Relaxed structures from a DFT study of these cases:
- an O vacancy near the interface of amorphous Al2O3 on bixbyite In2O3(001)
- an O vacancy with added 2 F near the interface of amorphous Al2O3 on bixbyite In2O3(001)

They can include metastable forms and reference structures, such as a clean host or a free molecule. Learned potentials proposed many of the starting structures, and made any amorphous part.

A periodic cell (Al44F2In48O137), relaxed in r2SCAN:
231
Lattice="10.1571 0 0 0 10.1571 0 0 0 26.5713" pbc="T T T"
O 6.511 4.031 0.121
O 1.974 4.527 0.251
O 3.89 9.47 0.36
In 2.684 7.765 0.944
In 7.886 2.694 1.114
In 0.097 4.963 1.063
In 7.603 7.751 1.132
In 0.216 9.826 1.059
In 2.711 2.799 1.221
In 5.344 5.432 1.241
In 5.298 0.577 1.251
O 9.319 1.24 2.091
O 1.2 6.439 2.136
O 6.316 9.098 2.129
O 4.203 4.039 2.225
O 4.008 6.793 2.331
O 1.722 9.168 2.406
O 3.662 1.347 2.541
O 8.744 4.142 2.474
O 6.787 6.341 2.515
O 9.073 8.66 2.462
O 6.506 1.747 2.625
O 1.373 3.639 2.669
In 7.829 0.125 3.317
In 2.653 5.252 3.307
In 0.478 7.766 3.641
In 9.973 2.686 3.671
In 5.512 7.769 3.658
In 4.913 2.685 3.757
In 2.654 0.166 3.979
In 7.787 5.236 4.047
O 3.995 8.736 4.747
O 1.34 1.715 4.823
O 6.433 3.696 4.817
O 9.096 6.824 4.794
O 6.781 9.206 4.848
O 8.733 1.285 4.86
O 3.649 4.151 4.899
O 1.723 6.366 4.875
O 6.309 6.453 5.228
O 1.238 9.124 5.199
O 4.085 1.349 5.273
O 9.199 4.045 5.252
In 0.141 0.511 6.211
In 2.671 2.72 6.216
In 7.764 2.714 6.216
In 5.207 4.918 6.229
In 0.143 5.605 6.213
In 2.658 7.794 6.203
In 7.741 7.795 6.201
In 5.214 9.979 6.197
O 6.318 1.383 7.171
O 1.253 4.067 7.191
O 4.084 6.459 7.188
O 9.167 9.138 7.163
O 6.783 4.144 7.548
O 8.716 6.38 7.545
O 3.62 9.226 7.534
O 1.696 1.302 7.573
O 9.096 1.747 7.629
O 1.322 6.841 7.64
O 6.392 8.77 7.617
O 4.006 3.685 7.664
In 7.731 0.194 8.383
In 2.665 5.266 8.419
In 0.471 2.731 8.745
In 4.836 7.816 8.741
In 9.934 7.811 8.749
In 5.551 2.726 8.762
In 2.648 0.181 9.095
In 7.747 5.272 9.083
O 6.387 6.849 9.818
O 6.766 1.304 9.941
O 3.987 1.754 9.907
O 9.088 3.69 9.853
O 1.299 8.786 9.889
O 8.703 9.258 9.911
O 1.685 4.161 9.964
O 3.605 6.406 9.959
O 1.218 1.395 10.34
O 6.336 4.091 10.29
O 9.169 6.474 10.322
O 4.06 9.168 10.311
In 7.69 7.859 11.232
In 5.162 0.558 11.305
In 2.651 2.716 11.311
In 7.748 2.739 11.276
In 0.114 4.913 11.284
In 5.216 5.622 11.268
In 2.649 7.839 11.298
In 0.081 10.052 11.302
O 4.106 4.048 12.167
O 6.248 9.177 12.232
O 9.137 1.427 12.397
O 1.204 6.455 12.363
O 6.364 1.868 12.648
O 8.688 4.165 12.596
O 6.776 6.448 12.564
O 9.049 8.82 12.61
O 1.649 9.227 12.648
O 1.332 3.676 12.716
O 3.999 6.878 12.681
O 3.562 1.288 12.8
In 2.709 5.275 13.402
In 7.614 0.15 13.455
In 0.375 7.82 13.773
In 4.807 2.654 13.858
In 9.989 2.797 13.918
In 5.48 7.75 13.916
In 7.952 5.497 14.057
In 2.53 0.079 14.291
O 3.768 4.157 14.814
O 8.886 7.166 14.853
O 6.865 8.969 14.937
O 4.158 9.09 14.948
O 1.03 1.443 15.084
O 9.489 4.476 15.117
O 6.119 5.989 15.138
O 8.664 0.913 15.187
O 5.888 1.311 15.23
F 6.88 3.516 15.288
O 2.251 6.29 15.281
O 1.108 8.913 15.446
Al 7.4 1.856 16.006
Al 7.976 8.167 15.992
Al 4.827 0.149 16.058
Al 0.004 0.152 16.108
O 3.381 1.212 16.187
Al 3.043 4.89 16.304
O 1.555 3.855 16.416
Al 6.084 4.782 16.359
Al 1.927 2.092 16.728
Al 0 4.757 16.746
Al 1.686 7.254 16.696
F 8.88 2.731 16.771
O 9.129 9.086 16.99
O 4.662 4.101 17.113
O 0.091 6.519 17.17
O 7.048 7.533 17.337
O 7.53 4.864 17.397
O 0.718 1.015 17.544
O 5.511 9.81 17.59
O 6.917 2.03 17.683
O 2.819 6.048 17.691
O 1.493 8.47 18.03
Al 8.052 3.367 18.356
Al 7.661 6.296 18.42
Al 9.894 8.133 18.382
O 2.479 2.799 18.461
O 9.812 4.105 18.474
Al 4.216 3.172 18.564
Al 5.843 8.219 18.581
Al 6.384 0.735 18.787
O 4.141 7.921 19.01
Al 0.786 0.69 19.292
O 4.938 1.751 19.434
Al 1.131 3.614 19.388
Al 3.36 6.174 19.436
O 6.245 6.535 19.387
Al 2.611 8.682 19.376
O 8.931 6.97 19.47
O 6.789 9.332 19.617
O 9.765 9.526 19.627
O 6.983 3.848 19.703
O 4.343 4.535 19.661
O 2.469 0.235 19.796
O 7.702 1.369 20.047
O 0.326 2.186 20.167
O 1.983 4.842 20.347
O 2.095 7.299 20.323
Al 5.991 5.244 20.569
Al 8.24 9.809 20.657
Al 3.927 1.001 20.817
Al 6.532 2.531 20.924
O 4.295 6.23 21.235
Al 8.593 6.766 21.267
Al 3.71 4.243 21.445
Al 9.309 2.253 21.578
O 3.117 2.471 21.552
O 7.338 5.647 21.727
Al 1.691 6.163 21.684
O 5.558 1.202 21.755
O 5.483 3.915 21.79
O 7.921 8.353 21.811
O 3.759 9.476 21.796
O 9.198 0.521 22.02
O 10.078 6.096 22.014
O 7.798 2.924 22.112
Al 4.019 7.7 22.203
O 0.191 3.377 22.521
O 2.551 4.665 22.787
Al 1.865 2.839 22.852
O 2.426 7.352 22.884
O 1.515 0.952 22.96
Al 6.958 4.218 23.079
Al 2.952 10.125 23.225
Al 0.023 0.061 23.404
Al 9.969 4.938 23.413
Al 6.968 8.279 23.351
Al 5.751 1.169 23.493
O 5.245 7.726 23.498
O 0.127 8.556 23.959
O 6.923 10.004 23.992
O 4.13 0.899 24.14
O 6.188 2.714 24.172
O 8.447 4.647 24.177
O 6.138 5.374 24.166
O 7.969 7.35 24.439
O 1.689 3.118 24.628
O 0.863 5.866 24.57
Al 1.771 7.697 24.557
O 2.504 9.344 24.687
O 9.512 1.041 24.79
Al 4.853 6.354 24.889
Al 2.357 4.855 25.121
O 4.141 4.585 25.342
Al 7.502 5.769 25.268
Al 7.944 0.344 25.381
O 3.157 6.808 25.448
Al 9.464 7.752 25.395
Al 0.484 2.235 25.584
Al 5.298 3.266 25.581
Al 3.246 0.469 25.764
O 6.039 6.734 26.286
O 0.888 8.058 26.331
O 8.625 9.133 26.306
O 4.242 2.008 26.438
O 1.608 1.161 26.545
O 6.963 1.167 26.525
O 8.803 6.327 26.549
O 9.608 3.217 26.56

A periodic cell (Al44F2In48O137), relaxed in r2SCAN:
231
Lattice="10.1571 0 0 0 10.1571 0 0 0 26.5713" pbc="T T T"
O 6.48 4.041 0.126
O 1.986 4.508 0.291
O 3.895 9.496 0.352
In 2.7 7.79 0.951
In 7.891 2.715 1.113
In 0.102 4.973 1.094
In 7.617 7.775 1.143
In 0.229 9.851 1.059
In 5.311 0.594 1.245
In 2.719 2.781 1.254
In 5.372 5.452 1.278
O 9.335 1.26 2.089
O 1.222 6.451 2.138
O 6.325 9.114 2.134
O 4.217 4.046 2.232
O 4.026 6.811 2.342
O 1.738 9.189 2.407
O 8.752 4.149 2.48
O 6.819 6.359 2.531
O 9.093 8.677 2.467
O 3.686 1.347 2.551
O 6.524 1.758 2.626
O 1.385 3.648 2.69
In 7.846 0.138 3.32
In 2.677 5.259 3.317
In 0.502 7.777 3.646
In 9.992 2.683 3.685
In 5.541 7.778 3.674
In 4.94 2.692 3.767
In 2.685 0.163 3.994
In 7.814 5.239 4.065
O 1.37 1.711 4.827
O 6.466 3.692 4.827
O 9.131 6.822 4.796
O 4.025 8.738 4.761
O 8.762 1.281 4.867
O 3.68 4.152 4.906
O 1.753 6.372 4.879
O 6.814 9.206 4.852
O 6.341 6.453 5.239
O 1.274 9.119 5.207
O 4.123 1.346 5.278
O 9.228 4.043 5.258
In 0.179 0.504 6.22
In 2.707 2.715 6.222
In 7.799 2.708 6.232
In 5.244 4.91 6.241
In 0.182 5.598 6.219
In 2.696 7.788 6.218
In 7.783 7.793 6.207
In 5.253 9.979 6.209
O 6.359 1.375 7.185
O 1.292 4.059 7.192
O 4.124 6.451 7.195
O 9.213 9.127 7.17
O 8.758 6.372 7.545
O 3.672 9.214 7.546
O 1.747 1.286 7.574
O 9.14 1.734 7.633
O 6.82 4.136 7.555
O 1.366 6.825 7.649
O 6.439 8.764 7.618
O 4.048 3.671 7.668
In 7.777 0.179 8.399
In 2.712 5.252 8.431
In 0.525 2.71 8.749
In 4.899 7.803 8.748
In 5.589 2.713 8.78
In 9.981 7.796 8.759
In 2.717 0.178 9.105
In 7.788 5.263 9.085
O 9.129 3.669 9.839
O 6.447 6.847 9.836
O 4.041 1.741 9.932
O 1.374 8.768 9.881
O 8.751 9.23 9.919
O 6.812 1.282 9.954
O 1.746 4.124 9.958
O 3.678 6.389 9.961
O 1.281 1.37 10.337
O 6.381 4.083 10.296
O 9.212 6.446 10.319
O 4.145 9.159 10.326
In 2.692 2.69 11.346
In 7.789 2.735 11.272
In 0.161 4.873 11.264
In 5.266 5.619 11.293
In 2.738 7.822 11.294
In 7.762 7.816 11.269
In 0.165 10.011 11.284
In 5.221 0.548 11.35
O 4.154 4.047 12.171
O 1.296 6.428 12.237
O 6.328 9.156 12.307
O 9.224 1.415 12.352
O 8.75 4.144 12.595
O 6.795 6.418 12.591
O 9.155 8.795 12.6
O 6.443 1.836 12.66
O 1.308 3.634 12.706
O 4.053 6.882 12.743
O 1.737 9.199 12.661
O 3.628 1.283 12.812
In 7.788 0.175 13.384
In 2.708 5.241 13.359
In 0.543 7.74 13.762
In 4.885 2.691 13.888
In 5.545 7.845 13.947
In 9.959 2.738 13.956
In 8.001 5.438 14.05
In 2.564 0.099 14.287
O 9.039 7.109 14.734
O 3.497 3.965 14.776
F 6.3 4.094 14.887
O 4.208 9.137 14.983
O 1.077 1.426 15.075
O 1.869 6.283 15.144
O 7.064 9.221 15.068
O 8.743 1.005 15.226
O 5.774 1.382 15.297
O 9.205 4.188 15.291
O 6.659 6.546 15.321
O 1.156 8.91 15.497
F 4.391 6.143 15.817
Al 7.937 7.904 15.91
Al 0.005 0.125 16.09
Al 4.703 0.222 16.141
Al 7.21 0.742 16.146
Al 3.002 4.938 16.208
Al 5.837 5.163 16.262
O 3.28 1.158 16.376
O 1.48 3.888 16.435
Al 1.488 7.31 16.625
Al 1.851 2.117 16.736
Al 10.098 4.782 16.676
O 9.074 9.061 16.891
O 4.572 4.129 17.148
O 10.056 6.516 17.159
O 7.288 4.926 17.35
O 5.963 10.041 17.353
O 0.618 1.031 17.539
O 7.154 7.636 17.504
O 7.401 1.891 17.58
O 2.585 6.094 17.57
O 1.33 8.393 18.124
Al 7.833 3.457 18.238
O 9.587 3.893 18.212
Al 9.705 8.128 18.363
O 2.36 2.796 18.471
Al 7.538 6.263 18.497
Al 4.1 3.198 18.562
Al 5.889 8.301 18.599
O 4.19 8.479 18.562
Al 6.516 0.856 18.81
Al 0.881 3.52 19.245
Al 0.71 0.62 19.276
O 4.941 1.771 19.341
Al 2.782 5.801 19.253
Al 2.662 8.676 19.259
O 6.103 6.607 19.439
O 8.858 6.908 19.522
O 9.623 9.51 19.619
O 6.843 3.883 19.658
O 4.01 4.548 19.748
O 6.717 9.437 19.67
O 2.386 0.197 19.822
O 1.411 4.981 20.042
O 7.701 1.425 20.141
O 0.24 2.13 20.14
O 2.454 7.221 20.31
Al 5.937 5.377 20.698
Al 8.175 9.82 20.718
Al 3.92 0.977 20.772
Al 6.514 2.578 20.95
Al 8.577 6.785 21.314
Al 9.234 2.224 21.539
O 3.146 2.47 21.566
Al 3.817 4.247 21.574
O 4.497 6.113 21.582
Al 1.638 6.179 21.648
O 5.538 1.222 21.732
O 7.368 5.626 21.75
O 5.523 3.888 21.799
O 7.85 8.355 21.836
O 3.778 9.468 21.791
O 9.173 0.504 22.046
O 7.778 2.939 22.139
O 10.06 6.167 22.071
Al 4.013 7.672 22.219
O 0.123 3.361 22.477
O 2.382 4.687 22.503
Al 1.8 2.837 22.762
O 2.387 7.364 22.858
O 1.51 0.963 22.95
Al 6.992 4.226 23.119
Al 2.963 10.143 23.204
Al 0.025 0.08 23.416
Al 9.997 4.927 23.415
Al 6.929 8.314 23.397
Al 5.742 1.196 23.475
O 5.208 7.792 23.582
O 0.123 8.576 23.971
O 6.919 10.046 23.998
O 4.127 0.925 24.133
O 6.187 2.733 24.178
O 8.473 4.672 24.201
O 6.162 5.399 24.18
O 7.959 7.389 24.464
Al 1.769 7.713 24.549
O 1.654 3.205 24.552
O 0.89 5.874 24.576
O 2.513 9.356 24.668
O 9.519 1.074 24.792
Al 4.856 6.382 24.878
O 4.103 4.587 25.206
Al 2.335 4.897 25.2
Al 7.516 5.802 25.281
Al 7.95 0.38 25.381
Al 9.463 7.79 25.408
O 3.15 6.814 25.474
Al 0.496 2.284 25.56
Al 5.272 3.294 25.566
Al 3.253 0.488 25.746
O 6.035 6.739 26.302
O 0.893 8.088 26.338
O 8.629 9.17 26.314
O 4.24 2.034 26.436
O 1.622 1.203 26.514
O 6.971 1.192 26.532
O 9.618 3.247 26.561
O 8.815 6.353 26.56

A periodic cell (Al44F2In48O137), relaxed in r2SCAN:
231
Lattice="10.1571 0 0 0 10.1571 0 0 0 26.5713" pbc="T T T"
O 6.513 4.051 0.115
O 1.982 4.526 0.268
O 3.897 9.486 0.354
In 2.694 7.78 0.95
In 7.893 2.711 1.115
In 0.103 4.977 1.067
In 7.612 7.765 1.138
In 0.224 9.838 1.062
In 2.72 2.801 1.235
In 5.354 5.447 1.248
In 5.307 0.589 1.25
O 9.33 1.254 2.091
O 1.214 6.45 2.137
O 6.325 9.111 2.133
O 4.218 4.047 2.228
O 4.021 6.806 2.338
O 1.735 9.181 2.41
O 3.678 1.354 2.547
O 8.758 4.152 2.475
O 6.803 6.35 2.519
O 9.087 8.671 2.464
O 6.521 1.759 2.625
O 1.387 3.648 2.682
In 7.843 0.137 3.32
In 2.67 5.26 3.312
In 0.497 7.777 3.646
In 9.991 2.69 3.677
In 5.533 7.776 3.666
In 4.933 2.695 3.763
In 2.677 0.171 3.987
In 7.808 5.243 4.053
O 1.364 1.721 4.83
O 6.459 3.699 4.825
O 9.121 6.828 4.796
O 4.019 8.744 4.754
O 8.757 1.288 4.866
O 3.673 4.158 4.906
O 1.747 6.375 4.877
O 6.806 9.21 4.851
O 6.336 6.457 5.234
O 1.265 9.128 5.206
O 4.113 1.354 5.277
O 9.224 4.05 5.255
In 0.17 0.516 6.22
In 2.7 2.725 6.223
In 7.793 2.717 6.227
In 5.238 4.919 6.238
In 0.174 5.605 6.216
In 2.689 7.798 6.21
In 7.772 7.799 6.206
In 5.245 9.986 6.204
O 6.351 1.385 7.182
O 1.283 4.069 7.201
O 4.116 6.461 7.192
O 9.2 9.141 7.169
O 8.751 6.381 7.546
O 3.658 9.228 7.54
O 1.732 1.303 7.58
O 9.13 1.75 7.639
O 6.817 4.145 7.557
O 1.359 6.838 7.642
O 6.428 8.776 7.619
O 4.04 3.684 7.671
In 7.766 0.193 8.398
In 2.702 5.266 8.429
In 4.881 7.816 8.744
In 9.975 7.809 8.749
In 0.511 2.728 8.759
In 5.587 2.726 8.776
In 2.697 0.189 9.103
In 7.791 5.268 9.088
O 6.438 6.848 9.812
O 4.029 1.76 9.927
O 9.128 3.685 9.872
O 1.351 8.782 9.882
O 8.746 9.246 9.919
O 6.805 1.302 9.953
O 1.73 4.157 9.976
O 3.657 6.404 9.962
O 1.266 1.394 10.348
O 6.382 4.088 10.303
O 9.225 6.463 10.319
O 4.112 9.174 10.315
In 7.75 7.833 11.246
In 5.202 0.56 11.333
In 2.691 2.717 11.336
In 7.785 2.737 11.289
In 0.157 4.907 11.298
In 5.274 5.633 11.281
In 2.709 7.839 11.296
In 0.137 10.033 11.291
O 4.156 4.063 12.18
O 6.306 9.168 12.233
O 1.265 6.451 12.349
O 9.183 1.402 12.376
O 8.763 4.144 12.638
O 6.853 6.416 12.552
O 9.117 8.806 12.621
O 1.704 9.22 12.639
O 6.413 1.854 12.668
O 1.358 3.678 12.737
O 4.054 6.888 12.692
O 3.612 1.316 12.82
In 7.698 0.144 13.425
In 2.752 5.292 13.404
In 0.441 7.797 13.775
In 4.861 2.733 13.869
In 10.005 2.761 13.92
In 5.568 7.755 13.916
In 7.931 5.368 14.125
In 2.573 0.079 14.275
O 3.697 4.146 14.831
O 8.982 7.033 14.835
O 7.025 8.962 14.909
O 4.203 9.078 14.925
F 6.897 3.441 15.02
O 1.079 1.445 15.07
O 6.161 5.968 15.053
O 8.703 1.123 15.2
O 5.78 1.292 15.241
O 9.315 4.194 15.336
O 2.196 6.305 15.304
O 1.13 8.941 15.435
Al 7.273 1.923 15.833
Al 8.124 8.12 15.953
Al 4.771 0.126 16.082
Al 0.03 0.213 16.088
O 3.34 1.155 16.268
Al 3.018 4.914 16.324
O 1.546 3.869 16.414
Al 1.929 2.114 16.727
Al 0.024 4.791 16.733
Al 5.879 5.41 16.666
Al 1.656 7.268 16.735
O 9.198 9.139 16.937
O 4.651 4.184 17.119
F 4.992 6.858 17.099
O 0.034 6.535 17.194
O 7.462 4.93 17.425
O 7.288 7.561 17.369
O 0.654 1.113 17.538
O 7.307 2.03 17.574
O 5.568 9.815 17.551
O 2.66 6.02 17.753
O 1.482 8.497 18.059
O 9.738 3.971 18.334
Al 7.967 3.479 18.391
Al 9.874 8.202 18.394
O 2.47 2.821 18.458
Al 4.203 3.225 18.547
Al 7.784 6.338 18.483
Al 5.812 8.157 18.484
Al 6.485 0.73 18.722
O 4.13 7.976 19.147
Al 0.759 0.74 19.28
O 4.993 1.784 19.351
Al 1.104 3.622 19.356
O 6.305 6.543 19.379
Al 2.586 8.713 19.432
Al 3.289 6.2 19.452
O 6.827 9.307 19.541
O 9.022 6.988 19.552
O 9.743 9.579 19.617
O 6.918 3.864 19.718
O 4.299 4.569 19.671
O 2.444 0.284 19.783
O 7.664 1.373 20.049
O 0.299 2.227 20.172
O 1.897 4.869 20.324
O 2.055 7.324 20.367
Al 5.961 5.295 20.587
Al 8.208 9.815 20.648
Al 3.926 1.02 20.771
Al 6.504 2.535 20.919
O 4.293 6.235 21.253
Al 8.594 6.79 21.325
O 3.112 2.487 21.527
Al 3.711 4.254 21.452
Al 9.298 2.265 21.595
O 5.529 1.214 21.737
O 7.332 5.658 21.733
Al 1.663 6.164 21.707
O 5.47 3.931 21.795
O 7.895 8.376 21.824
O 3.728 9.496 21.78
O 9.182 0.531 22.016
O 7.779 2.937 22.1
O 10.061 6.105 22.072
Al 4.002 7.721 22.191
O 0.172 3.38 22.547
Al 1.856 2.852 22.84
O 2.526 4.671 22.758
O 1.503 0.971 22.95
O 2.427 7.348 22.905
Al 6.946 4.234 23.079
Al 2.943 10.151 23.215
Al 0.015 0.073 23.399
Al 6.947 8.303 23.364
Al 5.737 1.19 23.481
Al 9.964 4.935 23.451
O 5.226 7.753 23.497
O 0.124 8.569 23.958
O 6.91 10.03 23.993
O 4.119 0.925 24.131
O 6.178 2.732 24.165
O 8.43 4.654 24.19
O 6.129 5.398 24.162
O 7.959 7.369 24.44
O 1.696 3.131 24.625
O 0.866 5.863 24.597
Al 1.774 7.716 24.569
O 2.501 9.367 24.679
O 9.512 1.055 24.787
Al 4.844 6.375 24.888
Al 2.352 4.861 25.144
O 4.135 4.601 25.328
Al 7.49 5.785 25.274
Al 7.941 0.364 25.38
Al 9.458 7.771 25.396
O 3.157 6.83 25.471
Al 0.49 2.245 25.584
Al 5.295 3.284 25.578
Al 3.249 0.486 25.759
O 6.036 6.749 26.288
O 0.886 8.078 26.333
O 8.621 9.153 26.306
O 4.245 2.023 26.438
O 1.613 1.174 26.547
O 6.966 1.19 26.524
O 8.803 6.344 26.548
O 9.615 3.233 26.558

A periodic cell (Al44F2In48O137, charge +1, net moment 1 μB), relaxed in r2SCAN:
231
Lattice="10.1571 0 0 0 10.1571 0 0 0 26.5713" pbc="T T T"
O 6.688 4.121 0.06
O 2.122 4.522 0.165
O 3.906 9.359 0.322
In 0.187 4.946 1
In 2.643 7.726 0.969
In 0.215 9.794 1.066
In 7.956 2.711 1.16
In 2.753 2.763 1.19
In 5.303 5.408 1.177
In 7.625 7.717 1.176
In 5.272 0.507 1.288
O 9.326 1.226 2.072
O 1.219 6.411 2.111
O 6.333 9.078 2.133
O 4.258 3.978 2.195
O 4.003 6.752 2.312
O 1.727 9.137 2.405
O 3.672 1.304 2.542
O 8.816 4.155 2.469
O 6.764 6.291 2.493
O 9.093 8.642 2.464
O 6.529 1.724 2.588
O 1.405 3.624 2.598
In 7.849 0.114 3.336
In 2.686 5.215 3.308
In 10.019 2.688 3.676
In 0.499 7.739 3.654
In 5.525 7.726 3.665
In 4.945 2.656 3.761
In 2.672 0.14 3.994
In 7.809 5.217 4.038
O 4.016 8.71 4.734
O 8.771 1.278 4.848
O 1.374 1.71 4.812
O 6.468 3.669 4.808
O 9.115 6.804 4.783
O 6.801 9.179 4.838
O 3.681 4.125 4.881
O 1.747 6.345 4.854
O 9.232 4.031 5.242
O 6.34 6.428 5.22
O 1.263 9.108 5.197
O 4.115 1.325 5.266
In 0.172 0.5 6.22
In 2.707 2.703 6.226
In 7.798 2.701 6.225
In 5.242 4.896 6.234
In 0.17 5.585 6.218
In 2.689 7.773 6.207
In 7.77 7.777 6.206
In 5.245 9.963 6.202
O 6.351 1.369 7.169
O 1.288 4.051 7.191
O 4.117 6.441 7.179
O 9.196 9.125 7.156
O 6.819 4.131 7.547
O 8.75 6.363 7.537
O 3.653 9.212 7.526
O 1.731 1.287 7.567
O 9.132 1.736 7.629
O 1.354 6.821 7.627
O 6.425 8.757 7.608
O 4.044 3.669 7.656
In 7.761 0.181 8.393
In 2.702 5.252 8.426
In 4.875 7.805 8.74
In 9.972 7.798 8.745
In 0.506 2.72 8.756
In 5.587 2.714 8.774
In 2.695 0.18 9.097
In 7.784 5.26 9.086
O 6.432 6.841 9.804
O 6.801 1.296 9.947
O 4.021 1.757 9.921
O 9.122 3.679 9.869
O 1.346 8.776 9.869
O 8.742 9.238 9.907
O 1.722 4.151 9.968
O 3.65 6.398 9.955
O 1.261 1.389 10.335
O 6.373 4.083 10.297
O 9.217 6.458 10.312
O 4.108 9.17 10.305
In 7.738 7.832 11.238
In 5.192 0.561 11.329
In 2.679 2.716 11.332
In 7.779 2.737 11.288
In 0.15 4.904 11.294
In 5.268 5.631 11.279
In 2.7 7.838 11.288
In 0.126 10.035 11.279
O 4.143 4.065 12.177
O 6.295 9.171 12.228
O 1.255 6.453 12.344
O 9.179 1.406 12.372
O 6.843 6.42 12.547
O 8.755 4.147 12.643
O 9.1 8.811 12.608
O 1.692 9.225 12.625
O 6.403 1.859 12.667
O 1.349 3.68 12.737
O 4.043 6.894 12.688
O 3.598 1.321 12.82
In 7.689 0.153 13.416
In 2.741 5.299 13.399
In 0.42 7.806 13.755
In 4.845 2.744 13.86
In 9.992 2.771 13.925
In 5.551 7.774 13.907
In 7.925 5.382 14.122
In 2.549 0.085 14.266
O 3.702 4.176 14.834
O 8.974 7.043 14.839
O 7.008 8.978 14.902
O 4.181 9.1 14.932
F 6.863 3.476 15.043
O 1.071 1.458 15.079
O 6.159 5.997 15.053
O 8.686 1.144 15.193
O 5.758 1.318 15.243
O 2.181 6.313 15.309
O 9.297 4.198 15.357
O 1.1 8.953 15.415
Al 7.256 1.945 15.829
Al 8.105 8.134 15.943
Al 0.011 0.23 16.084
Al 4.744 0.157 16.084
O 3.32 1.18 16.319
Al 3 4.929 16.326
O 1.534 3.884 16.424
Al 5.862 5.367 16.633
Al 1.9 2.133 16.742
Al 1.626 7.286 16.712
Al 0.011 4.798 16.754
O 9.175 9.159 16.93
O 4.621 4.175 17.129
F 4.998 6.809 17.137
O 0.015 6.551 17.209
O 7.44 4.933 17.427
O 7.281 7.587 17.377
O 0.614 1.142 17.545
O 5.558 9.835 17.542
O 7.293 2.053 17.571
O 2.643 6.035 17.769
O 1.456 8.544 18
Al 7.954 3.49 18.407
O 9.729 4.005 18.384
Al 9.849 8.216 18.375
O 2.419 2.863 18.508
Al 7.755 6.343 18.471
Al 5.83 8.19 18.467
Al 4.158 3.242 18.56
Al 6.467 0.756 18.706
O 4.136 8.024 19.123
Al 0.728 0.768 19.283
O 4.969 1.808 19.349
Al 2.576 8.76 19.338
Al 1.081 3.643 19.441
Al 3.394 6.285 19.406
O 6.297 6.57 19.409
O 6.819 9.333 19.532
O 8.987 6.993 19.556
O 9.731 9.588 19.621
O 6.892 3.899 19.724
O 4.239 4.598 19.683
O 2.424 0.304 19.759
O 7.64 1.4 20.031
O 0.268 2.235 20.215
O 2.02 7.339 20.226
O 1.842 4.816 20.571
Al 5.907 5.297 20.584
Al 8.189 9.851 20.631
Al 3.895 1.036 20.751
Al 6.484 2.545 20.903
O 4.271 6.264 21.236
Al 8.465 6.804 21.298
O 3.067 2.466 21.52
Al 3.643 4.267 21.511
Al 1.464 6.325 21.54
O 5.508 1.204 21.716
Al 9.301 2.291 21.651
O 5.428 3.921 21.783
O 7.203 5.706 21.808
O 7.861 8.408 21.814
O 3.687 9.478 21.761
O 9.134 0.549 22.033
O 7.769 2.985 22.078
O 9.935 6.12 22.05
Al 3.945 7.722 22.166
O 0.197 3.384 22.627
O 2.326 7.302 22.801
Al 1.893 2.795 22.918
O 1.465 0.917 22.959
Al 6.843 4.218 23.071
O 2.778 4.478 23.073
Al 2.906 10.112 23.2
Al 10.123 0.042 23.397
Al 9.872 4.939 23.446
Al 6.955 8.328 23.351
Al 5.694 1.161 23.451
O 5.21 7.811 23.468
O 0.054 8.53 23.951
O 6.885 10.03 24.003
O 4.091 0.865 24.129
O 6.168 2.699 24.126
O 8.309 4.668 24.17
O 5.906 5.331 24.252
O 0.852 5.788 24.542
O 7.857 7.315 24.457
Al 1.712 7.607 24.522
O 2.509 9.245 24.636
O 1.745 2.977 24.695
O 9.486 1.025 24.799
Al 4.899 6.66 24.868
Al 2.461 4.764 24.957
O 3.178 6.678 25.301
Al 7.899 0.393 25.388
Al 7.414 5.681 25.381
Al 9.378 7.755 25.392
Al 0.504 2.157 25.602
O 4.286 4.388 25.576
Al 3.236 0.374 25.749
Al 5.519 3.022 25.719
O 6.015 6.798 26.303
O 0.867 7.998 26.293
O 8.563 9.163 26.315
O 6.879 1.355 26.424
O 4.271 1.883 26.469
O 8.788 6.32 26.543
O 1.612 1.059 26.557
O 9.669 3.209 26.551
